Relaxed structures: Fm-3m Ir(110) on P-4m2 InGaP2(112) [zincblende (110)]

4 cells of Ir(110) on 1 of InGaP2(112), with [1-10] along [1-10]; the film is strained by +4.7% and +4.0% in the plane and −1.8% along its normal. The learned potential PET-MAD placed the film on the substrate, for up to three pairs of terminations. DFT then relaxed up to 6 Å on each side of the interface, with the rest of the substrate held and the rest of the film rigid, and the same atoms of each slab alone.

The interface (Ga11In11Ir36P22), relaxed in r2SCAN+rVV10:
80
Lattice="5.6352 0 0 0 8.0219 0 0 0 46.08" pbc="T T F"
P 4.179 1.657 6.777
P 3.953 5.893 6.933
In 5.257 3.819 7.441
Ga 5.234 7.747 7.506
In 2.818 1.778 8.954
Ga 2.808 5.791 9.03
P 1.402 7.706 8.997
P 1.413 3.874 9.174
P 4.22 5.732 10.977
P 4.183 1.892 11.127
Ga 5.616 3.798 11.098
In 5.619 7.838 11.102
P 1.409 3.742 12.992
Ga 2.818 1.822 13.077
In 2.818 5.833 13.077
P 1.409 7.925 13.162
P 4.226 1.762 14.998
In 0 3.854 15.083
Ga 0 7.865 15.083
P 4.226 5.945 15.167
P 1.409 7.805 17.003
In 2.818 1.875 17.088
Ga 2.818 5.886 17.088
P 1.409 3.966 17.173
P 4.226 5.826 19.008
Ga 0 3.906 19.093
In 0 7.917 19.093
P 4.226 1.987 19.178
P 1.409 3.846 21.014
Ga 2.818 1.927 21.098
In 2.818 5.938 21.098
P 1.409 0.007 21.183
P 4.252 1.889 22.981
Ga 5.561 7.956 23.048
In 0.087 3.949 23.19
P 4.246 6.006 23.174
P 1.297 7.891 24.939
In 2.812 1.915 25.023
Ga 2.806 6.06 25.041
P 1.516 4.068 25.316
P 3.714 1.08 27.249
P 3.678 6.678 27.192
In 0.811 7.895 27.412
Ga 0.677 3.937 27.577
Ir 2.292 1.889 28.831
Ir 5.155 1.919 28.794
Ir 2.29 5.91 28.828
Ir 5.113 5.884 28.786
Ir 0.924 3.905 30.143
Ir 3.707 3.901 30.133
Ir 0.894 7.906 30.164
Ir 3.697 7.916 30.152
Ir 5.115 1.901 31.441
Ir 5.115 5.904 31.437
Ir 2.309 1.895 31.456
Ir 2.313 5.912 31.459
Ir 0.893 3.903 32.791
Ir 3.71 3.904 32.791
Ir 0.893 7.912 32.805
Ir 3.714 7.915 32.794
Ir 2.304 1.896 34.116
Ir 5.121 1.896 34.116
Ir 2.304 5.907 34.116
Ir 5.121 5.907 34.116
Ir 0.894 3.901 35.431
Ir 3.712 3.901 35.431
Ir 0.894 7.912 35.431
Ir 3.712 7.912 35.431
Ir 2.307 1.9 36.771
Ir 5.125 1.9 36.771
Ir 2.307 5.911 36.771
Ir 5.125 5.911 36.771
Ir 0.899 3.901 38.195
Ir 3.716 3.901 38.195
Ir 0.899 7.911 38.195
Ir 3.716 7.911 38.195
Ir 2.306 1.894 39.296
Ir 5.123 1.894 39.296
Ir 2.306 5.905 39.296
Ir 5.123 5.905 39.296

The strained slab of Fm-3m Ir(110) alone (Ir36), relaxed in r2SCAN+rVV10:
36
Lattice="5.6352 0 0 0 8.0219 0 0 0 24" pbc="T T F"
Ir 2.285 1.894 6.864
Ir 5.102 1.894 6.864
Ir 2.285 5.905 6.864
Ir 5.102 5.905 6.864
Ir 0.876 3.9 7.947
Ir 3.693 3.9 7.947
Ir 0.876 7.91 7.947
Ir 3.693 7.91 7.947
Ir 2.284 1.895 9.383
Ir 5.102 1.895 9.383
Ir 2.284 5.907 9.383
Ir 5.102 5.907 9.383
Ir 0.876 3.901 10.683
Ir 3.694 3.901 10.683
Ir 0.876 7.912 10.683
Ir 3.694 7.912 10.683
Ir 2.284 1.894 12.003
Ir 5.102 1.894 12.003
Ir 2.284 5.905 12.003
Ir 5.102 5.905 12.003
Ir 0.875 3.899 13.318
Ir 3.692 3.899 13.318
Ir 0.875 7.91 13.318
Ir 3.692 7.91 13.318
Ir 2.288 1.898 14.657
Ir 5.105 1.898 14.657
Ir 2.288 5.909 14.657
Ir 5.105 5.909 14.657
Ir 0.879 3.899 16.081
Ir 3.697 3.899 16.081
Ir 0.879 7.91 16.081
Ir 3.697 7.91 16.081
Ir 2.286 1.892 17.183
Ir 5.104 1.892 17.183
Ir 2.286 5.903 17.183
Ir 5.104 5.903 17.183
